Relaxed structures from a DFT study of the aqueous equilibrium [VO2(OH)2]⁻ ⇌ [VO3(OH)]²⁻ + H⁺

They can include metastable forms and fragments. Learned potentials proposed many of the starting structures.

A dissolved species (1 H, 4 O and 1 V atoms, charge -2, singlet), relaxed in B3LYP-D4 in a continuum of water:
6
pbc="F F F"
V 0.133 0.436 -0.023
O 1.483 0.374 0.97
O -0.36 -1.31 -0.504
O 0.473 1.22 -1.463
O -1.145 1.17 0.779
H -0.584 -1.89 0.24

A dissolved species with 12 outer waters (25 H, 16 O and 1 V atoms, charge -2, singlet), relaxed in B3LYP-D4 in a continuum of water:
42
pbc="F F F"
V 0.658 -0.863 -1.076
O 1.823 -1.017 0.136
O -0.002 -2.524 -1.505
O 1.323 -0.188 -2.445
O -0.616 0.098 -0.515
H -0.417 -2.965 -0.722
O 0.511 -1.868 2.398
H -0.01 -1.044 2.52
H 1.082 -1.634 1.625
O -0.911 0.535 2.146
H -0.381 1.348 2.299
H -0.806 0.368 1.172
O -1.327 -3.313 0.824
H -1.996 -2.627 0.595
H -0.708 -2.851 1.439
O 2.822 1.466 0.845
H 2.726 1.868 -0.049
H 2.48 0.551 0.703
O -0.496 1.294 -3.901
H -0.907 1.871 -3.241
H 0.15 0.756 -3.382
O -0.357 2.819 -0.574
H -0.06 2.983 0.344
H -0.512 1.841 -0.593
O 0.76 2.74 2.055
H 1.581 2.305 1.696
H 1.058 3.379 2.72
O 2.17 2.404 -1.726
H 1.988 1.501 -2.07
H 1.289 2.686 -1.387
O -3.614 0.236 2.288
H -3.815 -0.331 3.047
H -2.642 0.417 2.352
O -2.516 -2.246 -2.73
H -2.969 -1.897 -1.942
H -1.589 -2.352 -2.415
O 4.421 -1.358 -0.597
H 3.47 -1.242 -0.342
H 4.817 -0.489 -0.44
O -2.978 -1.206 -0.044
H -2.155 -0.698 -0.251
H -3.347 -0.752 0.746

A dissolved species with 12 outer waters (25 H, 16 O and 1 V atoms, charge -2, singlet), relaxed in B3LYP-D4 in a continuum of water:
42
pbc="F F F"
V 0.017 -0.566 -1.281
O 1.509 -0.616 -0.488
O -0.544 -2.284 -1.608
O 0.161 0.231 -2.735
O -1.117 0.204 -0.288
H -0.629 -2.808 -0.771
O 2.433 1.953 -0.08
H 1.967 2.373 -0.84
H 2.161 1.006 -0.158
O -0.956 -3.346 0.939
H -1.736 -2.747 0.991
H -0.23 -2.837 1.371
O 1.105 -1.741 1.98
H 0.562 -0.998 2.326
H 1.363 -1.398 1.089
O -0.555 0.486 2.36
H -0.066 1.338 2.395
H -0.76 0.375 1.395
O 0.775 2.909 -2.156
H 0.587 1.997 -2.476
H 0.057 3.061 -1.498
O 2.642 0.129 -3.979
H 3.178 -0.264 -3.257
H 1.74 0.176 -3.584
O -3.019 -1.436 0.827
H -2.379 -0.813 0.403
H -3.142 -1.073 1.732
O 0.825 2.848 1.91
H 1.502 2.556 1.242
H 1.266 3.492 2.483
O 3.867 -1.037 -1.703
H 3.008 -0.896 -1.219
H 4.493 -0.434 -1.276
O -2.986 -0.212 3.366
H -2.837 -0.851 4.079
H -2.083 0.112 3.12
O -3.325 -2.385 -1.941
H -3.544 -2.126 -1.028
H -2.341 -2.345 -1.944
O -1.172 2.938 -0.128
H -1.227 1.952 -0.203
H -0.571 3.074 0.633

A dissolved species with 12 outer waters (25 H, 16 O and 1 V atoms, charge -2, singlet), relaxed in B3LYP-D4 in a continuum of water:
42
pbc="F F F"
V -0.448 -0.189 -0.828
O 1.076 -0.26 -0.091
O -0.976 -1.863 -1.32
O -0.348 0.734 -2.219
O -1.563 0.474 0.248
H -1.323 -2.466 -0.606
O 2.147 2.135 0.522
H 1.808 1.22 0.321
H 3.11 2.054 0.586
O -2.026 -3.361 0.692
H -2.614 -2.631 0.998
H -1.316 -3.421 1.376
O -0.932 0.816 2.913
H -1.208 0.659 1.977
H -0.472 1.685 2.858
O 0.032 -3.496 2.521
H -0.266 -3.675 3.426
H 0.431 -2.584 2.555
O 3.186 -0.544 -1.848
H 2.457 -0.461 -1.187
H 2.728 -0.398 -2.7
O -3.531 -1.098 1.279
H -3.582 -0.865 2.218
H -2.844 -0.489 0.905
O 0.312 3.258 2.305
H -0.383 3.387 1.617
H 1.063 2.893 1.786
O 1.412 -0.181 -4.031
H 0.745 0.237 -3.421
H 1.432 0.371 -4.826
O 0.669 3.23 -1.628
H 0.327 2.361 -1.948
H 1.304 2.972 -0.926
O 1.117 -1.013 2.51
H 1.175 -0.796 1.544
H 0.415 -0.391 2.816
O -1.515 3.253 0.181
H -1.62 2.272 0.207
H -0.815 3.382 -0.498
O 0.295 -2.766 -3.61
H -0.177 -2.516 -2.782
H 0.717 -1.928 -3.891

A dissolved species with 12 outer waters (25 H, 16 O and 1 V atoms, charge -2, singlet), relaxed in B3LYP-D4 in a continuum of water:
42
pbc="F F F"
V -0.027 -0.647 -0.068
O 0.99 -0.502 1.25
O -0.171 -2.411 -0.536
O 0.591 0.2 -1.385
O -1.56 -0.053 0.338
H -0.52 -2.992 0.189
O 0.689 -2.36 3.198
H 0.807 -1.637 2.526
H 0.298 -1.922 3.969
O -3.184 -1.756 1.658
H -2.613 -1.101 1.172
H -3.917 -1.944 1.053
O 4.356 -1.077 0.201
H 5.277 -1.111 -0.096
H 3.959 -0.319 -0.298
O -1.261 0.157 -3.461
H -2.035 0.436 -2.921
H -0.524 0.188 -2.807
O 0.041 2.885 -1.538
H -0.542 2.987 -2.305
H 0.256 1.919 -1.516
O 3.193 0.999 -1.158
H 3.139 1.752 -0.524
H 2.255 0.7 -1.266
O -1.205 -3.725 1.671
H -0.554 -3.317 2.29
H -1.977 -3.114 1.705
O -1.35 2.659 0.878
H -0.914 2.886 0.025
H -1.526 1.694 0.771
O -3.25 0.766 -1.596
H -2.642 0.475 -0.864
H -3.375 1.716 -1.448
O 1.016 2.048 2.252
H 0.174 2.365 1.848
H 1.056 1.103 1.962
O 2.967 3.091 0.668
H 2.271 2.743 1.287
H 3.761 3.187 1.213
O -1.472 -2.64 -2.985
H -1.029 -2.634 -2.105
H -1.448 -1.695 -3.25

A dissolved species with 12 outer waters (25 H, 16 O and 1 V atoms, charge -2, singlet), relaxed in B3LYP-D4 in a continuum of water:
42
pbc="F F F"
V -1.046 -0.043 -0.693
O 0.296 -0.504 0.243
O -1.88 -1.571 -1.285
O -0.544 0.839 -2.019
O -2.109 0.856 0.239
H -2.141 -2.181 -0.545
O -2.988 -1.874 3.114
H -2.635 -2.321 3.897
H -2.545 -0.985 3.102
O -1.744 3.549 0.663
H -1.919 2.595 0.483
H -0.793 3.564 0.9
O -1.904 0.611 2.921
H -0.924 0.676 2.982
H -2.057 0.721 1.946
O 2.709 -0.145 -0.828
H 3.401 -0.47 -0.235
H 1.84 -0.347 -0.378
O 1.017 3.306 1.221
H 1.306 3.034 0.309
H 1.582 4.054 1.465
O 2.517 2.269 -4.029
H 2.308 2.574 -3.123
H 2.225 1.33 -3.99
O 0.875 0.815 2.539
H 0.701 0.291 1.716
H 0.977 1.731 2.2
O 0.526 -3.064 1.045
H 0.475 -2.109 0.771
H 0.82 -3.042 1.968
O 1.547 -0.315 -3.427
H 0.734 0.056 -3.006
H 2.134 -0.441 -2.655
O -2.246 -3.282 0.839
H -2.548 -2.782 1.635
H -1.268 -3.329 0.952
O 1.65 2.406 -1.269
H 0.81 1.973 -1.555
H 2.219 1.631 -1.067
O -0.139 -3.274 -2.573
H -0.762 -2.648 -2.128
H -0.477 -4.152 -2.344

A dissolved species with 12 outer waters (25 H, 16 O and 1 V atoms, charge -2, singlet), relaxed in B3LYP-D4 in a continuum of water:
42
pbc="F F F"
V -0.552 -0.532 -0.605
O 0.579 -0.55 0.661
O -1.02 -2.245 -1.003
O 0.113 0.142 -1.977
O -1.921 0.331 -0.121
H -1.421 -2.737 -0.241
O 3.214 -0.892 0.303
H 3.644 -0.26 0.898
H 2.239 -0.786 0.48
O -3.702 -1.067 1.464
H -3.122 -0.565 0.841
H -3.343 -0.814 2.345
O -0.214 -1.965 2.799
H 0.558 -2.275 3.294
H 0.142 -1.44 2.029
O 2.8 0.152 -2.228
H 1.807 0.167 -2.18
H 3.069 -0.209 -1.349
O -2.13 -3.361 1.293
H -2.799 -2.637 1.351
H -1.415 -3.042 1.886
O -1.203 2.152 -3.337
H -0.695 1.433 -2.891
H -1.987 2.26 -2.756
O 1.155 1.641 2.13
H 0.992 0.822 1.591
H 1.476 1.314 2.984
O -1.643 1.904 2.121
H -0.665 1.944 2.208
H -1.775 1.378 1.294
O -3.333 2.164 -1.465
H -2.83 1.484 -0.938
H -3.341 2.955 -0.905
O -2.243 -0.268 3.751
H -2.024 0.562 3.264
H -1.5 -0.872 3.53
O 3.616 -1.487 -4.274
H 3.332 -0.892 -3.537
H 4.289 -0.98 -4.752
O 3.783 2.7 -2.539
H 3.437 1.78 -2.428
H 4.633 2.588 -2.989
